Relaxed structures: amorphous Hf58Zr25Al12Sc5 oxide

A learned potential made each cell by melting and quenching, and DFT then relaxed it at 0 K.

A cell of the glass, with its volume free (Al4Hf20O67Sc2Zr9), relaxed in r2SCAN+rVV10:
102
Lattice="10.7726 0 0 0 10.7726 0 0 0 10.7726" pbc="T T T"
Hf 8.586 1.731 0.034
Zr 2.99 7.557 0.12
O 7.587 7.572 0.336
Hf 4.813 10.009 0.259
O 5.005 7.955 0.448
O 10.062 6.433 0.748
Al 8.281 6.048 0.78
O 10.039 9.282 0.778
O 7.951 10.719 0.952
O 4.373 2.604 1.074
O 6.315 5.077 1.112
O 3.082 9.364 1.186
O 7.273 2.69 1.308
O 10.05 1.452 1.417
Al 10.584 7.831 1.614
O 0.715 4.211 1.744
O 3.604 6.189 1.702
O 2.072 1.723 1.812
O 5.169 0.212 1.941
Hf 5.555 6.755 1.895
O 1.488 7.497 1.997
O 8.094 5.85 2.546
Zr 9.368 10.384 2.451
Hf 1.916 5.546 2.84
Zr 0.372 2.368 2.897
Zr 4.02 1.953 2.964
Hf 7.382 3.895 2.966
O 5.958 8.515 2.952
O 9.638 8.232 3.059
Sc 2.523 9.287 3.158
O 2.973 3.846 3.258
Al 6.033 10.34 3.36
O 8.877 2.579 3.488
O 5.577 3.456 3.613
O 7.786 10.365 3.66
O 0.012 0.442 3.799
O 0.171 5.805 3.938
O 5.388 6.01 3.923
O 2.957 0.298 4
O 5.397 1.03 4.209
Hf 9.091 6.546 4.183
O 3.672 8.217 4.404
O 0.307 3.293 4.73
O 1.262 8.933 4.723
O 8.256 4.667 4.801
Hf 5.604 7.78 4.845
Zr 4.198 4.426 4.88
O 2.513 5.759 4.873
O 7.653 7.631 5.177
O 5.886 9.766 5.284
O 3.74 2.561 5.38
Al 7.727 10.188 5.459
Hf 9.01 2.795 5.55
Zr 4.106 0.655 5.729
Hf 0.399 10.473 5.75
O 9.403 9.545 5.816
O 7.78 1.111 5.866
Hf 0.668 5.059 5.891
Sc 2.42 7.961 5.984
O 10.083 6.718 6.2
O 10.202 1.375 6.601
O 3.517 9.63 6.845
O 1.882 0.761 6.935
O 4.411 4.875 6.946
O 5.31 7.596 6.9
O 10.027 3.999 6.964
Hf 8.637 7.92 6.988
O 1.817 3.777 7.149
O 7.758 3.024 7.312
O 1.792 6.395 7.328
O 1.004 9.031 7.334
O 7.386 9.603 7.28
O 5.388 0.655 7.456
O 7.639 6.293 7.703
Hf 5.342 9.416 7.845
Hf 7.346 1.102 7.892
Zr 0.607 2.308 7.948
Hf 5.595 5.936 8.074
Zr 8.516 4.485 8.505
Hf 2.782 4.819 8.643
Hf 2.273 10.185 8.622
Zr 0.515 7.376 8.665
O 9.433 8.311 8.813
O 10.21 5.645 8.88
O 8.739 0.353 9.233
O 6.529 4.626 9.203
O 3.877 8.977 9.25
O 4.102 6.288 9.316
O 1.298 1.014 9.448
O 9.847 2.889 9.447
O 4.001 3.47 9.561
O 6.362 9.746 9.643
O 6.833 2.045 9.661
O 1.509 3.542 9.733
O 3.726 0.562 9.94
O 1.464 8.667 9.86
O 1.647 6.04 10.057
Hf 8.329 9.285 10.281
Hf 0.005 4.674 10.613
Hf 2.713 2.123 10.67
Hf 5.82 3.445 10.708
O 8.68 4.544 10.698

A cell of the glass, with its volume free (Al4Hf20O65Sc2Zr8), relaxed in r2SCAN+rVV10:
99
Lattice="10.6037 0 0 0 10.6037 0 0 0 10.6037" pbc="T T T"
O 4.71 9.73 0.156
O 9.871 6.777 0.256
Hf 3.63 1.316 0.36
O 8.626 3.86 0.449
Hf 6.614 4.729 0.408
O 1.624 5.684 0.518
O 7.935 8.537 0.532
O 1.985 9.306 0.619
Hf 8.735 1.78 0.736
Hf 10.474 4.736 0.801
O 10.195 0.328 0.863
O 3.141 3.222 0.887
Zr 6.691 10.002 1.282
O 4.758 5.342 1.423
O 0.105 2.838 1.464
O 7.514 6.095 1.517
O 5.247 1.259 1.603
Hf 3.638 8.511 1.611
O 2.158 0.935 1.711
Al 0.906 10.216 1.859
Zr 8.967 7.507 2.115
O 0.224 8.513 2.112
O 7.765 1.046 2.432
O 6.84 3.802 2.419
O 5.428 8.609 2.508
O 9.663 5.229 2.566
Zr 1.688 2.625 2.697
O 2.693 7.106 2.69
O 8.058 9.161 2.923
O 1.858 4.63 3.138
Al 7.921 5.073 3.098
Hf 3.743 5.459 3.122
Hf 5.859 2.209 3.221
O 2.651 9.564 3.194
O 0.178 -0.001 3.617
O 4.391 3.556 3.927
O 7.793 6.749 3.85
Hf 8.612 0.101 4.113
O 10.326 6.951 4.05
Hf 1.032 8.474 4.071
O 5.017 0.626 4.252
O 2.569 1.646 4.345
O 0.3 2.83 4.291
Sc 6.183 8.002 4.329
Zr 0.136 4.879 4.498
Al 3.43 10.514 4.473
O 8.56 4.29 4.615
O 4.573 6.518 4.613
O 7.163 1.671 4.705
O 4.582 9.062 5.305
O 7.364 9.567 5.333
O 10.261 8.954 5.534
Zr 0.792 1.179 5.604
O 9.377 1.085 5.71
Hf 8.894 7.291 5.713
O 2.005 7.692 5.732
Hf 3.407 3.285 5.778
O 1.869 4.659 5.804
Al 3.762 7.554 5.856
O 2.306 10.315 5.861
Zr 8.304 2.846 6.005
Hf 5.91 0.199 6.115
O 6.972 6.948 6.222
O 10.163 5.852 6.293
O 4.444 1.678 6.579
O 4.791 4.237 6.833
O 1.987 2.219 6.907
O 9.922 3.408 7.14
O 6.977 1.557 7.257
Hf 0.746 8.609 7.333
O 7.306 4.084 7.351
O 0.545 0.095 7.517
O 4.309 7.096 7.453
O 9.228 7.951 7.605
Hf 0.924 4.907 7.681
Sc 6.045 5.95 7.651
Hf 2.993 0.57 7.797
O 4.885 10.093 7.756
Hf 5.643 2.855 8.119
O 1.126 6.851 8.406
O 2.539 9.155 8.371
O 2.547 4.407 8.678
Hf 8.687 3.736 8.882
Hf 4.504 8.496 8.948
O 6.381 7.755 8.966
O 4.299 1.762 9.136
O 7.767 5.628 9.334
O 9.515 1.893 9.416
O 10.423 4.617 9.359
O 5.215 4.844 9.428
Zr 8.393 7.576 9.426
O 10.488 8.961 9.43
Hf 0.182 0.367 9.491
O 2.039 0.978 9.6
O 6.882 2.989 9.785
Hf 3.38 4.979 10.345
O 3.466 7.27 10.404
Zr 1.193 7.612 10.367
O 7.509 0.462 10.507

A cell of the glass, with its volume free (Al5Hf20O67ScZr9), relaxed in r2SCAN+rVV10:
102
Lattice="10.8304 0 0 0 10.8304 0 0 0 10.8304" pbc="T T T"
O 1.042 7.672 0.391
O 0.233 2.33 0.692
O 8.109 2.924 0.715
Zr 7.689 8.726 0.799
O 5.875 1.969 0.921
O 0.975 5.041 0.906
O 0.726 10.682 0.854
Hf 5.338 0.013 1.236
O 7.627 10.785 1.17
Hf 9.748 0.761 1.283
Hf 2.071 1.418 1.296
O 3.082 3.326 1.297
O 5.57 8.761 1.326
Hf 10.174 3.936 1.397
O 3.473 0.11 1.647
O 9.493 8.336 1.557
O 8.54 5.173 1.75
O 4.885 6.192 1.735
Al 1.714 6.533 1.798
Hf 0.639 8.98 1.985
O 2.591 8.104 2.343
Zr 7.136 2.266 2.606
Zr 4.152 4.457 2.6
O 9.279 2.18 2.727
O 7.334 7.572 2.662
Hf 9.183 6.708 2.76
Al 5.553 7.484 2.761
O 0.305 7.015 2.877
O 9.97 10.356 2.896
O 2.476 5.488 3
O 6.027 0.599 3.148
O 6.087 3.911 3.093
O 1.466 1.598 3.225
O 10.777 4.235 3.359
O 1.392 9.684 3.741
Al 3.007 8.975 3.94
O 4.832 8.524 4.023
Al 1.583 4.42 4.136
O 3.245 3.478 4.231
O 5.271 6.074 4.209
O 7.833 3.108 4.6
O 8.602 6.074 4.59
O 3.713 10.692 4.582
Hf 9.903 2.834 4.764
Hf 6.887 4.965 4.819
O 7.514 9.378 4.811
Hf 10.63 10.331 4.779
Zr 2.602 1.545 4.922
Hf 5.748 10.389 4.953
O 9.502 1.02 5.402
O 1.027 3.104 5.471
O 1.456 5.515 5.547
O 2.734 7.924 5.461
O 10.325 8.459 5.477
Hf 8.321 7.884 5.7
Hf 4.65 7.233 5.829
O 1.362 0.196 5.947
O 6.117 1.177 5.944
O 6.721 6.749 6.243
O 6.423 4.092 6.534
Hf 0.927 7.204 6.478
O 9.264 3.46 6.622
O 4.063 5.492 6.716
O 5.19 9.111 6.677
O 3.152 2.342 6.829
Hf 7.436 2.326 6.902
Zr 2.26 4.255 7.014
O 9.988 6.368 7.273
O 8.317 8.825 7.43
Al 1.594 10.414 7.585
O 1.433 8.666 7.897
O 1.821 6.184 8.033
O 7.671 0.681 8.121
O 3.255 10.748 8.117
Hf 9.707 4.585 8.247
Zr 5.451 4.87 8.182
O 0.098 0.073 8.265
O 5.815 2.59 8.464
O 0.845 3.9 8.541
O 7.743 5.52 8.617
O 5.463 6.992 8.573
Zr 3.925 1.811 8.675
Hf 4.878 9.508 8.652
Hf 9.184 10.282 8.683
O 3.563 3.975 8.759
Hf 7.537 7.521 8.77
O 8.149 3.16 8.946
Hf 2.013 7.504 9.543
O 6.537 9.1 9.685
O 5.201 0.4 9.843
O 3.701 8.475 9.853
O 8.971 8.628 9.869
Zr 7.201 1.68 9.996
O 2.535 1.98 10.11
O 9.074 0.726 10.216
O 5.687 4.802 10.234
Zr 2.134 4.067 10.319
O 9.699 4.808 10.287
O 3.052 5.973 10.504
Hf 7.679 4.828 10.634
Sc 4.961 6.869 10.699
O 7.202 6.846 10.785

A cell of the glass, with its volume free (Al4Hf20O65Sc2Zr8), relaxed in r2SCAN+rVV10:
99
Lattice="10.6133 0 0 0 10.6133 0 0 0 10.6133" pbc="T T T"
O 7.228 3.981 0.008
Al 1.284 2.037 0.195
O 2.983 5.7 0.267
O 7.687 8.954 0.251
Sc 5.768 8.577 0.449
O 2.719 0.474 0.463
O 10.44 3.289 0.49
O 5.813 6.38 0.612
O 2.701 2.987 0.833
Hf 9.46 9.885 0.812
Zr 4.473 1.476 1.11
O 8.067 1.133 1.327
Hf 1.986 7.212 1.281
O 0.333 0.886 1.386
Hf 7.312 5.347 1.477
O 5.631 10.414 1.639
Hf 3.693 4.526 1.791
O 8.787 6.54 1.858
O 0.467 8.761 1.878
O 5.188 3.184 2.021
Zr 9.55 2.419 2.209
O 3.003 8.856 2.196
Hf 1.838 10.443 2.412
O 0.843 6.076 2.529
O 3.495 6.492 2.526
O 8.115 3.753 2.58
O 8.709 9.276 2.628
O 3.329 1.156 2.864
Hf 7.21 10.561 2.963
O 6.149 5.375 3.154
Zr 9.863 7.423 3.161
O 5.75 8.173 3.428
O 2.673 4.274 3.51
O 9.008 1.088 3.68
O 0.161 3.111 3.694
Al 0.909 4.774 3.855
Zr 3.809 7.994 3.883
O 6.219 1.49 4.016
Hf 6.695 3.579 4.035
O 0.975 10.606 4.246
O 10.185 5.842 4.567
O 8.321 7.524 4.553
Hf 6.503 6.733 4.713
Zr 4.012 1.383 4.767
O 3.484 9.934 4.781
O 4.884 3.395 4.898
O 7.125 10.003 4.964
Zr 10.397 1.542 5.147
O 2.083 7.648 5.132
O 4.49 6.404 5.253
O 8.065 2.704 5.443
Hf 3.487 4.658 5.42
O 7.345 5.018 5.418
O 2.468 2.29 5.58
O 1.532 4.912 5.639
O 10.445 8.452 5.81
Hf 7.084 1.087 6.031
Hf 8.431 8.875 6.039
Hf 1.776 9.491 5.96
Hf 0.504 6.516 6.252
O 9.027 0.286 6.414
O 6.507 7.952 6.413
O 5.132 1.287 6.508
O 10.411 2.96 6.612
O 0.926 0.647 6.736
Hf 8.55 4.067 6.921
O 3.431 9.365 7.287
O 3.437 3.905 7.357
Hf 1.691 2.462 7.532
O 9.756 5.601 7.517
O 6.613 4.209 7.808
Zr 5.048 8.224 7.809
O 7.086 1.641 8.008
O 1.677 6.679 7.961
O 8.616 8.823 7.982
O 1.085 9.229 8.087
Sc 10.092 10.501 8.215
Hf 5.098 2.575 8.255
O 4.467 6.399 8.271
O 3.378 1.509 8.457
O 8.963 3.334 8.791
O 1.25 3.99 8.869
Hf 2.881 5.247 8.949
O 6.524 7.608 9.098
Zr 2.761 10.191 9.14
O 1.013 1.235 9.209
Al 0.908 7.808 9.23
Hf 6.195 5.511 9.307
Al 8.3 7.924 9.492
O 4.699 9.406 9.539
O 4.626 4.177 9.577
Hf 10.083 4.817 9.677
O 9.094 0.554 9.782
O 8.373 6.104 9.795
Hf 7.746 2.064 9.9
O 10.031 8.615 9.941
O 5.681 1.749 10.062
O 2.243 8.44 10.216
O 0.603 6.362 10.297

A cell of the glass, with its volume free (Al4Hf20O67Sc2Zr9), relaxed in r2SCAN+rVV10:
102
Lattice="10.73 0 0 0 10.73 0 0 0 10.73" pbc="T T T"
O 4.235 6.558 0.084
Hf 2.5 5.507 0.187
Hf 6.722 3.241 0.449
O 3.093 0.579 0.55
Hf 10.309 8.485 0.802
Hf 1.909 2.114 0.917
Hf 4.998 10.656 0.985
O 10.51 2.45 1.052
O 8.184 4.514 1.255
O 4.032 8.908 1.265
Hf 8.469 0.595 1.405
O 5.289 3.895 1.508
O 1.333 4.441 1.516
O 8.753 7.224 1.573
Al 4.293 7.249 1.74
O 6.893 10.074 1.681
Sc 2.265 9.771 1.831
Zr 10.076 4.272 2.039
O 7.119 2.132 2.319
O 3.062 2.951 2.275
O 9.477 9.678 2.274
O 2.892 6.328 2.392
O 0.887 8.36 2.37
O 1.437 0.743 2.611
O 5.803 7.135 2.588
O 4.678 0.75 2.728
Zr 7.479 8.387 2.82
Hf 4.933 2.7 3.037
O 9.238 1.129 3.346
O 0.195 5.784 3.322
Zr 2.423 4.477 3.527
O 3.098 8.867 3.619
O 8.928 4.154 3.787
O 4.544 4.775 3.901
Al 9.724 10.251 3.949
Hf 1.602 7.464 4.045
O 0.813 3.188 4.197
O 7.734 6.846 4.188
Hf 7.954 2.369 4.286
O 8.323 9.345 4.434
Zr 1.62 1.255 4.548
O 3.277 2.708 4.614
Zr 5.763 6.202 4.571
Hf 9.434 6.041 4.68
O 5.9 8.829 4.699
O 5.965 2.508 4.817
O 10.515 7.756 5.002
O 0.265 10.41 5.141
O 2.112 5.686 5.234
O 3.202 0.393 5.416
Hf 3.954 9.226 5.378
O 7.689 0.772 5.673
O 4.387 7.114 5.712
O 9.129 2.71 5.944
O 6.838 5.094 5.902
O 2.089 8.396 5.864
Zr 4.403 2.079 6.149
Sc 0.119 3.553 6.116
Hf 7.157 9.602 6.124
O 10.008 5.372 6.433
Al 0.267 8.876 6.429
O 5.259 10.586 6.641
O 1.309 1.952 6.726
O 3.554 3.978 6.923
Hf 3.223 6.069 7.007
O 9.162 9.066 7.113
Hf 8.109 1.731 7.43
O 6.16 2.572 7.597
O 0.629 7.435 7.724
O 6.603 8.343 7.725
Hf 6.801 4.685 7.841
O 1.038 9.919 7.838
Al 0.763 0.87 8.043
O 5.106 5.895 7.999
O 3.661 1.618 8.104
O 0.397 3.88 8.191
O 7.344 0.03 8.296
O 9.818 1.235 8.331
O 3.404 7.901 8.269
Zr 10.322 5.859 8.431
O 8.269 6.046 8.423
Hf 2.416 3.283 8.476
O 8.432 3.47 8.469
Zr 5.333 0.586 8.665
O 2.318 5.404 8.775
Hf 8.251 8.922 8.945
Hf 1.694 8.452 9.117
Zr 5.27 7.589 9.162
O 1.178 1.817 9.542
Hf 9.951 2.806 9.738
O 4.988 9.679 9.677
O 9.607 7.543 9.775
O 6.598 4.851 9.957
O 9.991 4.877 10.342
O 6.987 7.754 10.269
O 2.915 3.527 10.387
O 5.713 1.477 10.496
O 1.219 7.001 10.521
O 8.327 1.928 10.614
Hf 8.145 6.077 10.615
O 9.014 9.943 10.579
O 1.133 9.57 10.725

A cell of the glass, with its volume free (Al4Hf20O67Sc2Zr9), relaxed in r2SCAN+rVV10:
102
Lattice="10.7138 0 0 0 10.7138 0 0 0 10.7138" pbc="T T T"
O 1.366 10.672 0.044
O 5.687 1.052 0.102
Hf 3.924 5.44 0.114
Sc 5.437 8.386 0.097
Hf 7.611 0.364 0.283
O 7.016 7.102 0.405
O 8.846 1.929 0.476
O 9.318 9.81 0.571
O 3.782 3.404 0.682
O 4.021 9.809 0.844
O 8.4 4.304 0.932
O 0.934 7.999 0.874
Al 0.369 9.694 1.073
O 5.702 4.873 1.243
O 4.206 7.128 1.326
O 2.258 5.41 1.392
Al 9.588 3.04 1.633
Hf 1.873 3.27 1.779
O 8.956 7.57 1.801
O 6.785 9.872 1.779
O 0.301 1.818 1.883
Zr 7.412 5.795 1.945
Sc 10.654 6.339 1.861
O 0.053 4.3 2.048
Hf 4.921 0.222 2.292
O 6.452 1.908 2.297
O 3.673 1.826 2.523
Hf 5.02 3.402 2.465
O 10.637 9.916 2.763
Zr 3.051 6.717 2.998
Hf 8.646 9.104 3.096
O 9.054 2.729 3.343
O 9.075 5.652 3.308
O 3.81 4.778 3.438
Hf 10.508 1.061 3.635
O 3.94 9.693 3.648
O 6.59 5.357 3.792
O 0.945 6.009 3.786
O 1.328 3.087 3.881
O 7.07 8.059 3.946
O 8.644 0.224 3.983
Hf 7.325 1.742 4.132
O 1.966 8.15 4.154
O 5.91 0.232 4.302
Zr 10.399 4.295 4.259
O 5.625 3.044 4.428
O 4.495 7.027 4.422
O 1.467 0.681 4.539
O 9.57 8 4.463
Hf 5.436 8.87 4.873
Zr 8.109 6.491 5.069
Hf 2.473 9.829 5.136
Hf 5.039 5.129 5.202
Zr 0.619 7.283 5.493
O 10.297 2.012 5.649
O 8.821 4.51 5.631
Hf 1.808 2.365 5.771
O 3.33 0.988 6.02
O 3.428 3.642 5.954
O 0.752 4.624 6.099
O 7.239 1.647 6.175
Hf 5.014 2.102 6.166
O 3.818 8.909 6.304
O 0.726 9.245 6.276
O 6.556 6.262 6.355
O 9.586 6.78 6.605
O 6.319 9.132 6.607
O 5.779 3.862 6.8
O 4.157 5.948 7.026
O 1.842 6.948 7.123
Hf 9.035 1.416 7.178
O 8.637 10.151 7.216
Hf 9.74 4.933 7.435
Al 10.275 9.573 7.597
Hf 2.393 4.878 7.668
O 1.715 2.811 7.784
O 5.29 1.303 7.992
Zr 3.696 7.805 8.016
O 0.002 0.507 8.117
Zr 6.503 10.32 8.098
Hf 5.971 5.272 8.157
O 9.581 3.035 8.337
O 8.038 5.186 8.602
O 0.574 5.318 8.627
O 3.951 4.175 8.939
O 10.117 8.397 8.901
O 7.785 1.238 9.008
O 2.242 8.769 9.141
O 4.71 9.386 9.059
O 3.089 1.04 9.435
Zr 1.138 1.647 9.389
O 2.722 6.264 9.397
O 5.146 6.755 9.388
O 6.242 3.63 9.525
Hf 0.903 7.157 9.578
Hf 4.631 2.314 9.672
Zr 8.141 3.365 9.782
O 7.232 9.365 9.785
Al 3.013 10.077 10.107
Hf 8.731 7.98 10.498
O 1.156 3.133 10.629
O 9.989 6.379 10.576
